Relaxed structures from a DFT study of the asymmetric 47° grain boundary (-1 0 1)/(0 0 -1) in MnP-type NiSi

They can include metastable forms and reference structures, such as a clean host or a free molecule. Learned potentials proposed many of the starting structures, and made any amorphous part.

A form of the boundary (136 Ni and 136 Si atoms), relaxed in r2SCAN:
272
Lattice="6.6893 0 -0.0004 0 15.2254 -0.0081 -3.3439 1.1807 32.0033" pbc="T T T"
Si 2.508 14.262 0.308
Si 5.852 14.262 0.308
Si 2.507 6.643 0.418
Si 5.851 6.643 0.417
Si 2.509 11.128 0.813
Si 5.854 11.127 0.813
Ni 0.838 12.724 0.993
Ni 4.183 12.724 0.993
Ni 2.51 8.875 1.135
Ni 5.855 8.875 1.135
Si 2.508 3.533 1.154
Si 5.852 3.533 1.156
Ni 2.509 1.253 1.253
Ni 5.854 1.253 1.253
Ni 0.836 5.127 1.293
Ni 4.181 5.127 1.293
Ni 0.834 10.461 2.385
Ni 4.179 10.461 2.385
Ni 2.507 14.245 2.556
Ni 5.852 14.245 2.556
Ni 2.506 6.614 2.699
Ni 5.851 6.613 2.697
Si 0.836 0.627 2.803
Si 4.181 0.627 2.803
Ni 0.836 2.906 2.751
Ni 4.177 2.906 2.751
Si 0.835 8.201 2.751
Si 4.179 8.201 2.751
Si 0.835 12.686 3.237
Si 4.18 12.686 3.237
Si 0.837 5.134 3.6
Si 4.177 5.134 3.6
Si 2.507 10.759 3.877
Si 5.851 10.757 3.878
Si 5.851 3.192 4.346
Si 2.506 3.192 4.35
Si 2.508 15.236 4.695
Si 5.853 15.235 4.695
Si 2.508 7.68 4.802
Si 5.853 7.683 4.79
Ni 0.837 9.26 4.81
Ni 4.179 9.26 4.81
Ni 2.508 12.968 4.787
Ni 5.853 12.967 4.787
Ni 0.836 1.57 4.993
Ni 4.182 1.57 4.993
Ni 2.508 5.416 5.247
Ni 5.852 5.411 5.235
Ni 2.506 10.735 6.09
Ni 5.851 10.733 6.09
Ni 0.834 14.477 6.2
Ni 4.178 14.477 6.2
Si 0.835 12.263 6.308
Si 4.18 12.263 6.308
Ni 0.816 7.085 6.435
Ni 4.197 7.086 6.435
Ni 2.508 3.066 6.568
Ni 5.852 3.065 6.565
Si 0.833 4.753 6.879
Si 4.183 4.754 6.879
Si 0.835 9.529 7.096
Si 4.178 9.529 7.096
Si 0.834 1.401 7.273
Si 4.181 1.401 7.273
Si 2.507 14.643 7.692
Si 5.851 14.641 7.691
Si 2.507 6.766 8.007
Si -0.838 6.779 8.052
Si -0.836 11.458 8.2
Si 2.508 11.456 8.201
Ni 0.832 3.23 8.6
Ni 4.183 3.23 8.6
Ni 0.837 13.104 8.595
Ni 4.181 13.104 8.595
Ni 0.846 8.126 8.785
Ni 4.168 8.126 8.785
Ni -0.837 1.315 8.948
Ni 2.507 1.32 8.946
Ni 0.843 5.638 9.232
Ni 4.172 5.637 9.232
Ni 0.834 10.619 9.484
Ni 4.181 10.619 9.484
Si -0.837 4.024 9.865
Si 2.507 4.014 9.866
Si -0.837 9.04 10.03
Si 2.508 9.047 10.042
Si -0.837 14.256 9.966
Si 2.508 14.256 9.966
Si 0.833 2.071 10.656
Si 4.179 2.07 10.656
Si 0.837 7.209 10.921
Si 4.176 7.209 10.921
Si 0.834 12.397 10.854
Si 4.179 12.397 10.854
Ni -0.837 0.677 11.485
Ni 2.507 0.677 11.485
Ni -0.836 5.641 11.474
Ni 2.508 5.639 11.473
Ni -0.838 10.775 11.502
Ni 2.507 10.779 11.505
Ni -0.837 3.147 12.086
Ni 2.507 3.146 12.087
Ni -0.838 13.336 12.114
Ni 2.507 13.336 12.114
Ni -0.839 8.193 12.197
Ni 2.506 8.195 12.204
Si 0.835 4.69 12.731
Si 4.18 4.69 12.731
Si 0.834 9.812 12.748
Si 4.18 9.813 12.748
Si 0.834 14.955 12.741
Si 4.179 14.955 12.741
Si -0.836 1.516 13.67
Si 2.508 1.516 13.67
Si -0.836 6.522 13.69
Si 2.508 6.52 13.689
Si -0.837 11.654 13.662
Si 2.507 11.655 13.664
Ni 0.835 13.247 14.226
Ni 4.18 13.247 14.226
Ni 0.836 3.07 14.297
Ni 4.18 3.07 14.297
Ni 0.835 8.141 14.272
Ni 4.18 8.141 14.272
Ni 0.836 0.551 14.949
Ni 4.18 0.55 14.949
Ni 0.835 10.704 14.941
Ni 4.18 10.704 14.941
Ni 0.835 5.597 14.953
Ni 4.18 5.597 14.953
Si -0.837 9.107 15.535
Si 2.508 9.107 15.534
Si -0.837 14.19 15.509
Si 2.508 14.19 15.509
Si -0.836 4.01 15.559
Si 2.509 4.01 15.559
Si 0.835 12.379 16.444
Si 4.18 12.379 16.445
Si 0.835 2.199 16.495
Si 4.18 2.199 16.494
Si 0.835 7.282 16.469
Si 4.18 7.282 16.469
Ni -0.837 5.685 17.062
Ni 2.508 5.685 17.062
Ni -0.837 10.792 17.051
Ni 2.508 10.792 17.051
Ni -0.837 15.839 17.055
Ni 2.508 15.838 17.054
Ni -0.837 8.248 17.732
Ni 2.508 8.248 17.732
Ni -0.837 13.319 17.706
Ni 2.507 13.319 17.706
Ni -0.837 3.142 17.777
Ni 2.509 3.142 17.777
Si 0.836 4.734 18.339
Si 4.18 4.735 18.342
Si 0.835 9.869 18.314
Si 4.18 9.867 18.314
Si 0.835 14.873 18.333
Si 4.18 14.873 18.333
Si -0.836 1.434 19.263
Si 2.509 1.434 19.263
Si -0.836 6.576 19.255
Si 2.509 6.577 19.256
Si -0.837 11.699 19.273
Si 2.508 11.699 19.273
Ni 0.837 8.194 19.8
Ni 4.182 8.196 19.807
Ni 0.836 3.053 19.89
Ni 4.181 3.053 19.89
Ni 0.836 13.243 19.917
Ni 4.181 13.242 19.917
Ni 0.836 5.61 20.498
Ni 4.181 5.614 20.501
Ni 4.18 10.748 20.529
Ni 0.835 10.75 20.531
Ni 0.836 15.712 20.519
Ni 4.181 15.712 20.518
Si -0.832 9.18 21.083
Si 2.507 9.18 21.083
Si -0.836 3.992 21.15
Si 2.509 3.992 21.15
Si -0.836 14.319 21.347
Si 2.51 14.318 21.347
Si 0.835 2.133 22.037
Si 4.18 2.133 22.037
Si 0.835 7.342 21.962
Si 4.18 7.349 21.974
Si 0.836 12.375 22.138
Si 4.181 12.365 22.139
Ni -0.838 5.77 22.52
Ni 2.509 5.77 22.52
Ni -0.829 10.752 22.772
Ni 2.5 10.751 22.772
Ni 0.836 15.069 23.057
Ni 4.18 15.074 23.056
Ni -0.824 8.263 23.219
Ni 2.497 8.263 23.219
Ni -0.838 3.285 23.408
Ni 2.506 3.285 23.408
Ni -0.84 13.159 23.404
Ni 2.511 13.159 23.404
Si 0.835 4.933 23.803
Si 4.18 4.931 23.804
Si 0.836 9.623 23.997
Si 4.181 9.61 23.952
Si -2.508 1.748 24.312
Si 0.837 1.746 24.312
Si -0.837 14.988 24.731
Si 2.509 14.988 24.731
Si -0.834 6.86 24.908
Si 2.508 6.86 24.908
Si -0.84 11.635 25.124
Si 2.51 11.636 25.125
Ni -2.509 13.324 25.439
Ni 0.835 13.323 25.436
Ni -0.853 9.303 25.569
Ni 2.527 9.304 25.569
Si -0.837 4.126 25.696
Si 2.508 4.126 25.696
Ni -0.835 1.912 25.804
Ni 2.509 1.912 25.804
Ni -2.508 5.656 25.914
Ni 0.837 5.654 25.914
Ni -2.509 10.978 26.769
Ni 0.836 10.973 26.757
Ni -0.839 14.819 27.011
Ni 2.508 14.819 27.011
Ni -2.509 3.422 27.216
Ni 0.835 3.421 27.216
Ni -0.835 7.129 27.193
Ni 2.506 7.129 27.193
Si -2.509 8.706 27.214
Si 0.835 8.709 27.201
Si -2.509 1.154 27.309
Si 0.835 1.153 27.309
Si -2.507 13.197 27.657
Si 0.837 13.197 27.653
Si -2.508 5.632 28.126
Si 0.837 5.63 28.127
Si -0.834 11.255 28.404
Si 2.507 11.255 28.404
Si -0.837 3.703 28.766
Si 2.508 3.703 28.767
Si -0.837 15.762 29.201
Si 2.507 15.762 29.201
Si -0.836 8.188 29.253
Si 2.508 8.188 29.253
Ni -2.508 9.776 29.306
Ni 0.837 9.775 29.305
Ni -0.834 13.483 29.253
Ni 2.507 13.483 29.253
Ni -2.509 2.144 29.448
Ni 0.836 2.144 29.448
Ni -0.835 5.928 29.618
Ni 2.509 5.928 29.619
Ni -0.837 11.262 30.711
Ni 2.507 11.262 30.711
Si -2.509 12.856 30.848
Si 0.836 12.856 30.85
Ni -2.511 15.136 30.75
Ni 0.834 15.136 30.75
Ni -2.512 7.514 30.869
Ni 0.833 7.514 30.869
Ni -0.84 3.665 31.01
Ni 2.505 3.665 31.011
Si -2.511 5.262 31.191
Si 0.834 5.261 31.191
Si -2.508 9.746 31.586
Si 0.837 9.746 31.585
Si -2.509 2.127 31.696
Si 0.836 2.127 31.695

A form of the boundary (136 Ni and 136 Si atoms), relaxed in r2SCAN:
272
Lattice="6.6893 0 -0.0004 0 15.2254 -0.0059 -3.3436 1.1762 32.0034" pbc="T T T"
Si 2.508 14.262 0.308
Si 5.852 14.262 0.308
Si 2.507 6.643 0.418
Si 5.851 6.643 0.418
Si 2.509 11.127 0.813
Si 5.854 11.127 0.814
Ni 0.838 12.724 0.994
Ni 4.183 12.724 0.994
Ni 2.51 8.876 1.135
Ni 5.855 8.876 1.135
Si 2.508 3.533 1.154
Si 5.852 3.532 1.155
Ni 2.51 1.253 1.253
Ni 5.854 1.253 1.253
Ni 0.836 5.126 1.292
Ni 4.181 5.126 1.293
Ni 0.834 10.461 2.386
Ni 4.179 10.461 2.386
Ni 2.507 14.245 2.556
Ni 5.852 14.245 2.556
Ni 2.506 6.614 2.698
Ni 5.851 6.614 2.698
Si 0.836 0.627 2.803
Si 4.181 0.627 2.803
Ni 0.835 2.906 2.751
Ni 4.178 2.907 2.751
Si 0.835 8.202 2.751
Si 4.18 8.201 2.751
Si 0.835 12.686 3.238
Si 4.18 12.686 3.238
Si 0.835 5.134 3.6
Si 4.179 5.134 3.6
Si 2.507 10.758 3.878
Si 5.851 10.758 3.878
Si 2.506 3.192 4.349
Si 5.851 3.192 4.348
Si 2.508 15.236 4.695
Si 5.853 15.236 4.695
Si 2.508 7.682 4.797
Si 5.853 7.682 4.796
Ni 0.836 9.261 4.811
Ni 4.18 9.26 4.811
Ni 2.508 12.967 4.788
Ni 5.853 12.967 4.788
Ni 0.836 1.57 4.992
Ni 4.181 1.57 4.992
Ni 2.508 5.414 5.241
Ni 5.852 5.413 5.24
Ni 2.506 10.734 6.091
Ni 5.851 10.735 6.09
Ni 0.834 14.477 6.2
Ni 4.178 14.477 6.2
Si 0.835 12.264 6.308
Si 4.18 12.263 6.308
Ni 0.832 7.086 6.435
Ni 4.18 7.086 6.435
Ni 2.508 3.066 6.567
Ni 5.853 3.066 6.566
Si 0.836 4.754 6.879
Si 4.181 4.754 6.879
Si 0.834 9.53 7.097
Si 4.179 9.53 7.097
Si 0.835 1.402 7.273
Si 4.18 1.402 7.273
Si 2.506 14.643 7.692
Si 5.851 14.643 7.691
Si -0.838 6.773 8.031
Si 2.507 6.774 8.027
Si -0.836 11.458 8.201
Si 2.508 11.458 8.201
Ni 0.835 3.23 8.6
Ni 4.18 3.23 8.6
Ni 0.837 13.104 8.595
Ni 4.181 13.104 8.595
Ni 0.835 8.126 8.785
Ni 4.179 8.126 8.785
Ni -0.837 1.318 8.947
Ni 2.508 1.319 8.947
Ni 0.836 5.638 9.231
Ni 4.179 5.638 9.231
Ni 0.835 10.619 9.484
Ni 4.18 10.619 9.484
Si -0.837 4.021 9.865
Si 2.507 4.019 9.866
Si -0.837 9.044 10.035
Si 2.508 9.044 10.035
Si -0.836 14.256 9.966
Si 2.508 14.257 9.967
Si 0.834 2.071 10.657
Si 4.179 2.071 10.657
Si 0.834 7.209 10.92
Si 4.178 7.209 10.92
Si 0.834 12.397 10.854
Si 4.179 12.397 10.854
Ni -0.837 0.677 11.486
Ni 2.507 0.677 11.485
Ni -0.836 5.64 11.474
Ni 2.508 5.64 11.474
Ni -0.838 10.777 11.504
Ni 2.507 10.777 11.504
Ni -0.837 3.146 12.087
Ni 2.507 3.146 12.087
Ni -0.838 13.336 12.114
Ni 2.507 13.336 12.114
Ni -0.838 8.194 12.2
Ni 2.506 8.194 12.2
Si 0.835 4.69 12.731
Si 4.18 4.69 12.731
Si 0.834 9.812 12.748
Si 4.179 9.812 12.748
Si 0.834 14.955 12.741
Si 4.179 14.955 12.741
Si -0.836 1.516 13.67
Si 2.508 1.516 13.67
Si -0.836 6.521 13.689
Si 2.508 6.521 13.689
Si -0.837 11.655 13.663
Si 2.508 11.655 13.663
Ni 0.835 13.247 14.226
Ni 4.18 13.247 14.226
Ni 0.836 3.07 14.297
Ni 4.18 3.07 14.297
Ni 0.836 8.141 14.272
Ni 4.18 8.141 14.272
Ni 0.836 0.551 14.949
Ni 4.18 0.551 14.949
Ni 0.835 10.704 14.942
Ni 4.18 10.703 14.942
Ni 0.836 5.597 14.953
Ni 4.18 5.597 14.953
Si -0.836 9.107 15.534
Si 2.508 9.107 15.534
Si -0.836 14.19 15.509
Si 2.508 14.19 15.509
Si -0.836 4.01 15.559
Si 2.509 4.01 15.559
Si 0.835 12.379 16.445
Si 4.18 12.379 16.444
Si 0.835 2.199 16.494
Si 4.18 2.199 16.494
Si 0.835 7.282 16.469
Si 4.18 7.282 16.469
Ni -0.836 5.686 17.062
Ni 2.508 5.686 17.062
Ni -0.837 10.792 17.051
Ni 2.508 10.792 17.051
Ni -0.837 15.839 17.055
Ni 2.508 15.839 17.055
Ni -0.837 8.248 17.732
Ni 2.508 8.248 17.732
Ni -0.837 13.319 17.706
Ni 2.508 13.319 17.706
Ni -0.836 3.143 17.777
Ni 2.509 3.143 17.777
Si 0.836 4.734 18.34
Si 4.181 4.734 18.341
Si 0.835 9.868 18.315
Si 4.18 9.868 18.314
Si 0.835 14.873 18.333
Si 4.18 14.873 18.333
Si -0.835 1.434 19.263
Si 2.509 1.434 19.263
Si -0.836 6.577 19.256
Si 2.509 6.577 19.256
Si -0.836 11.699 19.273
Si 2.508 11.699 19.273
Ni 0.838 8.195 19.804
Ni 4.182 8.196 19.804
Ni 0.837 3.053 19.89
Ni 4.181 3.053 19.89
Ni 0.836 13.243 19.917
Ni 4.181 13.243 19.917
Ni 0.836 5.612 20.499
Ni 4.181 5.612 20.5
Ni 0.835 10.749 20.53
Ni 4.18 10.749 20.53
Ni 0.836 15.712 20.518
Ni 4.181 15.712 20.518
Si -0.835 3.992 21.15
Si 2.509 3.992 21.15
Si -0.835 9.18 21.084
Si 2.51 9.18 21.084
Si -0.835 14.318 21.347
Si 2.51 14.318 21.347
Si 0.835 2.133 22.037
Si 4.18 2.133 22.037
Si 0.836 7.345 21.968
Si 4.18 7.345 21.969
Si 0.836 12.37 22.138
Si 4.181 12.368 22.138
Ni -0.836 5.77 22.52
Ni 2.509 5.77 22.519
Ni -0.835 10.751 22.772
Ni 2.507 10.751 22.773
Ni 0.836 15.07 23.057
Ni 4.181 15.071 23.057
Ni -0.835 8.263 23.219
Ni 2.508 8.264 23.219
Ni -0.838 3.285 23.408
Ni 2.507 3.285 23.408
Ni -0.836 13.159 23.404
Ni 2.509 13.159 23.404
Si 0.835 4.931 23.803
Si 4.18 4.931 23.803
Si 0.837 9.615 23.977
Si 4.181 9.616 23.972
Si -2.508 1.747 24.312
Si 0.837 1.746 24.312
Si -0.836 14.987 24.731
Si 2.509 14.987 24.731
Si -0.835 6.859 24.907
Si 2.51 6.86 24.907
Si -0.837 11.635 25.125
Si 2.508 11.635 25.125
Ni -2.509 13.323 25.438
Ni 0.836 13.323 25.437
Ni -0.837 9.303 25.569
Ni 2.511 9.303 25.569
Si -0.836 4.126 25.696
Si 2.509 4.126 25.696
Ni -0.835 1.912 25.804
Ni 2.51 1.912 25.804
Ni -2.507 5.655 25.913
Ni 0.838 5.655 25.913
Ni -2.509 10.976 26.764
Ni 0.836 10.975 26.763
Ni -0.837 14.819 27.011
Ni 2.508 14.819 27.011
Ni -2.509 3.422 27.216
Ni 0.836 3.422 27.216
Ni -0.837 7.129 27.192
Ni 2.508 7.129 27.193
Si -2.509 8.707 27.208
Si 0.836 8.707 27.207
Si -2.509 1.153 27.309
Si 0.836 1.153 27.309
Si -2.507 13.197 27.656
Si 0.838 13.197 27.655
Si -2.508 5.631 28.126
Si 0.837 5.631 28.125
Si -0.835 11.255 28.404
Si 2.509 11.255 28.404
Si -0.836 3.703 28.766
Si 2.508 3.703 28.766
Si -0.837 15.762 29.201
Si 2.508 15.762 29.201
Si -0.836 8.188 29.253
Si 2.509 8.188 29.253
Ni -2.507 9.775 29.306
Ni 0.837 9.775 29.305
Ni -0.835 13.483 29.252
Ni 2.509 13.483 29.252
Ni -2.508 2.144 29.448
Ni 0.836 2.144 29.448
Ni -0.835 5.928 29.618
Ni 2.509 5.928 29.618
Ni -0.837 11.263 30.711
Ni 2.508 11.263 30.711
Si -2.509 12.857 30.849
Si 0.836 12.856 30.849
Ni -2.51 15.136 30.75
Ni 0.834 15.136 30.75
Ni -2.511 7.514 30.869
Ni 0.833 7.513 30.869
Ni -0.84 3.665 31.01
Ni 2.505 3.665 31.01
Si -2.51 5.262 31.19
Si 0.834 5.262 31.19
Si -2.508 9.746 31.586
Si 0.837 9.746 31.586
Si -2.509 2.127 31.695
Si 0.836 2.127 31.695

A form of the boundary (136 Ni and 136 Si atoms), relaxed in r2SCAN:
272
Lattice="6.6893 0 -0.0001 0 15.2254 0.0002 -3.3413 3.7239 31.9731" pbc="T T T"
Si 0.834 2.873 0.308
Si 4.179 2.873 0.308
Si 0.836 10.427 0.414
Si 4.181 10.428 0.414
Si 0.837 7.329 1
Si 4.181 7.329 1.001
Si 0.836 14.954 0.973
Si 4.181 14.954 0.973
Ni 2.51 1.344 1.074
Ni 5.854 1.344 1.074
Ni 0.836 5.081 1.18
Ni 4.181 5.08 1.18
Ni 2.51 8.911 1.198
Ni 5.854 8.911 1.198
Ni 0.838 12.656 1.222
Ni 4.182 12.656 1.222
Ni 2.507 14.26 2.473
Ni 5.852 14.26 2.473
Ni 0.835 2.846 2.556
Ni 4.179 2.846 2.556
Ni 2.506 6.712 2.656
Ni 5.851 6.712 2.656
Ni 0.836 10.407 2.698
Ni 4.18 10.407 2.698
Si 2.507 4.441 2.769
Si 5.852 4.441 2.769
Si 2.509 11.999 2.812
Si 5.853 11.998 2.812
Si 2.507 1.29 3.294
Si 5.852 1.29 3.294
Si 2.509 8.916 3.524
Si 5.853 8.916 3.524
Si 0.835 14.579 3.939
Si 4.18 14.579 3.94
Si 0.834 6.989 4.276
Si 4.179 6.99 4.276
Si 0.837 3.83 4.704
Si 4.182 3.829 4.704
Ni 0.836 1.572 4.818
Ni 4.18 1.572 4.818
Si 0.836 11.482 4.828
Si 4.181 11.482 4.83
Ni 2.509 13.064 4.866
Ni 5.854 13.064 4.866
Ni 2.51 5.392 4.956
Ni 5.854 5.392 4.956
Ni 0.837 9.207 5.177
Ni 4.182 9.207 5.178
Ni 0.834 14.569 6.135
Ni 4.179 14.569 6.135
Ni 2.507 3.094 6.226
Ni 5.852 3.094 6.226
Si 2.507 0.877 6.317
Si 5.852 0.877 6.317
Ni 0.835 6.885 6.509
Ni 4.18 6.885 6.509
Ni 2.505 10.858 6.459
Ni 5.853 10.858 6.459
Si 2.508 8.548 6.811
Si 5.853 8.548 6.811
Si 2.507 13.39 7.141
Si 5.852 13.39 7.141
Si 2.508 5.218 7.239
Si 5.853 5.218 7.239
Si 0.836 3.178 7.851
Si 4.181 3.178 7.851
Si 4.18 10.634 8.046
Si 0.835 10.639 8.051
Si 0.837 15.35 8.236
Si 4.182 15.35 8.236
Ni -0.835 1.716 8.566
Ni 2.509 1.716 8.566
Ni -0.837 7.06 8.564
Ni 2.508 7.06 8.564
Ni -0.839 11.97 8.795
Ni 2.51 11.97 8.795
Ni 0.835 5.152 8.953
Ni 4.18 5.152 8.952
Ni -0.836 9.483 9.204
Ni 2.508 9.483 9.204
Ni -0.835 14.479 9.494
Ni 2.509 14.479 9.494
Si 0.836 7.89 9.812
Si 4.18 7.89 9.812
Si -0.835 3.594 9.949
Si 2.51 3.594 9.949
Si 0.836 12.898 10.039
Si 4.181 12.9 10.042
Si -0.838 6.043 10.677
Si 2.507 6.043 10.677
Si -0.836 16.282 10.848
Si 2.508 16.282 10.848
Si -0.838 11.047 10.918
Si 2.508 11.047 10.918
Ni 0.837 4.446 11.407
Ni 4.181 4.447 11.407
Ni 0.837 9.473 11.459
Ni 4.181 9.472 11.459
Ni 0.836 14.641 11.496
Ni 4.181 14.643 11.496
Ni 0.835 6.968 12.062
Ni 4.179 6.968 12.062
Ni 0.835 1.91 12.152
Ni 4.18 1.91 12.152
Ni 0.835 12.034 12.195
Ni 4.18 12.034 12.197
Si -0.837 3.483 12.697
Si 2.508 3.483 12.697
Si -0.837 8.529 12.713
Si 2.508 8.529 12.713
Si -0.837 13.655 12.731
Si 2.508 13.655 12.731
Si 0.839 5.315 13.618
Si 4.183 5.315 13.618
Si 0.837 10.357 13.675
Si 4.181 10.357 13.675
Si 0.837 15.482 13.67
Si 4.182 15.482 13.67
Ni -0.835 1.832 14.259
Ni 2.509 1.832 14.259
Ni -0.834 6.891 14.254
Ni 2.51 6.891 14.254
Ni -0.835 11.972 14.252
Ni 2.51 11.972 14.252
Ni -0.834 4.367 14.905
Ni 2.51 4.366 14.905
Ni -0.835 9.424 14.93
Ni 2.509 9.424 14.93
Ni -0.836 14.516 14.942
Ni 2.509 14.516 14.942
Si 0.838 2.768 15.516
Si 4.183 2.769 15.516
Si 0.838 7.837 15.53
Si 4.183 7.837 15.53
Si 0.838 12.93 15.52
Si 4.182 12.93 15.52
Si -0.835 11.113 16.443
Si 2.51 11.113 16.443
Si -0.834 6.02 16.453
Si 2.51 6.02 16.453
Si -0.835 16.181 16.457
Si 2.51 16.181 16.457
Ni 0.839 4.433 17.031
Ni 4.184 4.434 17.031
Ni 0.839 9.526 17.043
Ni 4.183 9.526 17.043
Ni 0.838 14.583 17.068
Ni 4.182 14.583 17.068
Ni 0.838 6.977 17.721
Ni 4.182 6.977 17.721
Ni 0.837 12.059 17.719
Ni 4.182 12.059 17.719
Ni 0.839 17.118 17.714
Ni 4.183 17.118 17.714
Si -0.834 3.468 18.303
Si 2.51 3.468 18.303
Si -0.834 8.593 18.298
Si 2.511 8.593 18.298
Si -0.836 13.635 18.355
Si 2.509 13.634 18.355
Si 0.84 5.295 19.242
Si 4.185 5.295 19.242
Si 0.84 10.42 19.26
Si 4.185 10.42 19.26
Si 0.84 15.467 19.276
Si 4.184 15.467 19.276
Ni -0.832 6.916 19.776
Ni 2.513 6.916 19.778
Ni -0.832 17.039 19.821
Ni 2.512 17.04 19.821
Ni -0.831 11.982 19.911
Ni 2.513 11.982 19.911
Ni -0.833 4.307 20.477
Ni 2.511 4.308 20.477
Ni -0.833 9.478 20.514
Ni 2.511 9.477 20.514
Ni -0.834 14.503 20.566
Ni 2.511 14.503 20.566
Si 0.84 2.668 21.125
Si 4.184 2.668 21.125
Si 0.84 7.903 21.055
Si 4.185 7.903 21.055
Si 0.841 12.907 21.296
Si 4.185 12.907 21.296
Si -0.833 6.05 21.931
Si 2.511 6.052 21.934
Si 0.838 15.356 22.024
Si 4.182 15.356 22.024
Si -0.833 11.059 22.161
Si 2.512 11.06 22.161
Ni 0.839 4.471 22.479
Ni 4.183 4.471 22.479
Ni 0.84 9.466 22.769
Ni 4.184 9.466 22.769
Ni -0.832 13.797 23.021
Ni 2.513 13.797 23.02
Ni 0.838 6.98 23.178
Ni 4.187 6.98 23.178
Ni 0.84 11.89 23.409
Ni 4.185 11.89 23.409
Ni 0.838 17.234 23.407
Ni 4.183 17.234 23.407
Si -0.834 3.6 23.736
Si 2.51 3.6 23.737
Si -0.832 8.316 23.927
Si 2.512 8.311 23.922
Si -0.833 15.772 24.122
Si 2.512 15.771 24.122
Si -2.505 13.732 24.734
Si 0.84 13.732 24.734
Si -2.504 5.56 24.832
Si 0.841 5.56 24.832
Si -2.506 10.401 25.162
Si 0.839 10.401 25.162
Ni -2.506 8.092 25.514
Ni 0.843 8.092 25.514
Ni -0.832 12.064 25.464
Ni 2.512 12.064 25.464
Ni -2.504 15.856 25.747
Ni 0.841 15.856 25.747
Si -2.504 18.073 25.656
Si 0.84 18.072 25.656
Ni -0.831 4.381 25.838
Ni 2.513 4.381 25.838
Ni -0.834 9.742 26.795
Ni 2.511 9.743 26.796
Ni -2.506 13.558 27.017
Ni 0.838 13.558 27.017
Ni -2.506 5.886 27.107
Ni 0.839 5.886 27.107
Si -0.833 7.467 27.143
Si 2.511 7.468 27.145
Ni -0.832 17.377 27.155
Ni 2.512 17.377 27.155
Si -0.834 15.12 27.269
Si 2.511 15.12 27.269
Si -0.831 11.959 27.697
Si 2.514 11.96 27.697
Si -0.832 4.371 28.033
Si 2.513 4.37 28.033
Si -2.505 10.033 28.449
Si 0.839 10.033 28.449
Si -2.504 17.659 28.679
Si 0.84 17.659 28.679
Si -2.505 6.951 29.161
Si 0.839 6.951 29.161
Si -2.504 14.509 29.204
Si 0.84 14.509 29.204
Ni -0.833 8.542 29.275
Ni 2.512 8.542 29.275
Ni -2.504 12.238 29.317
Ni 0.842 12.238 29.317
Ni -0.832 16.104 29.417
Ni 2.513 16.104 29.417
Ni -2.504 4.69 29.5
Ni 0.841 4.69 29.5
Ni -0.835 6.294 30.751
Ni 2.51 6.294 30.751
Ni -2.506 10.039 30.775
Ni 0.838 10.039 30.775
Ni -0.833 13.869 30.793
Ni 2.512 13.869 30.793
Ni -2.507 17.606 30.899
Ni 0.838 17.606 30.899
Si -0.833 3.996 31
Si 2.512 3.996 31
Si -0.833 11.621 30.972
Si 2.511 11.62 30.973
Si -0.833 8.522 31.559
Si 2.512 8.522 31.559
Si -0.831 16.077 31.665
Si 2.513 16.076 31.665
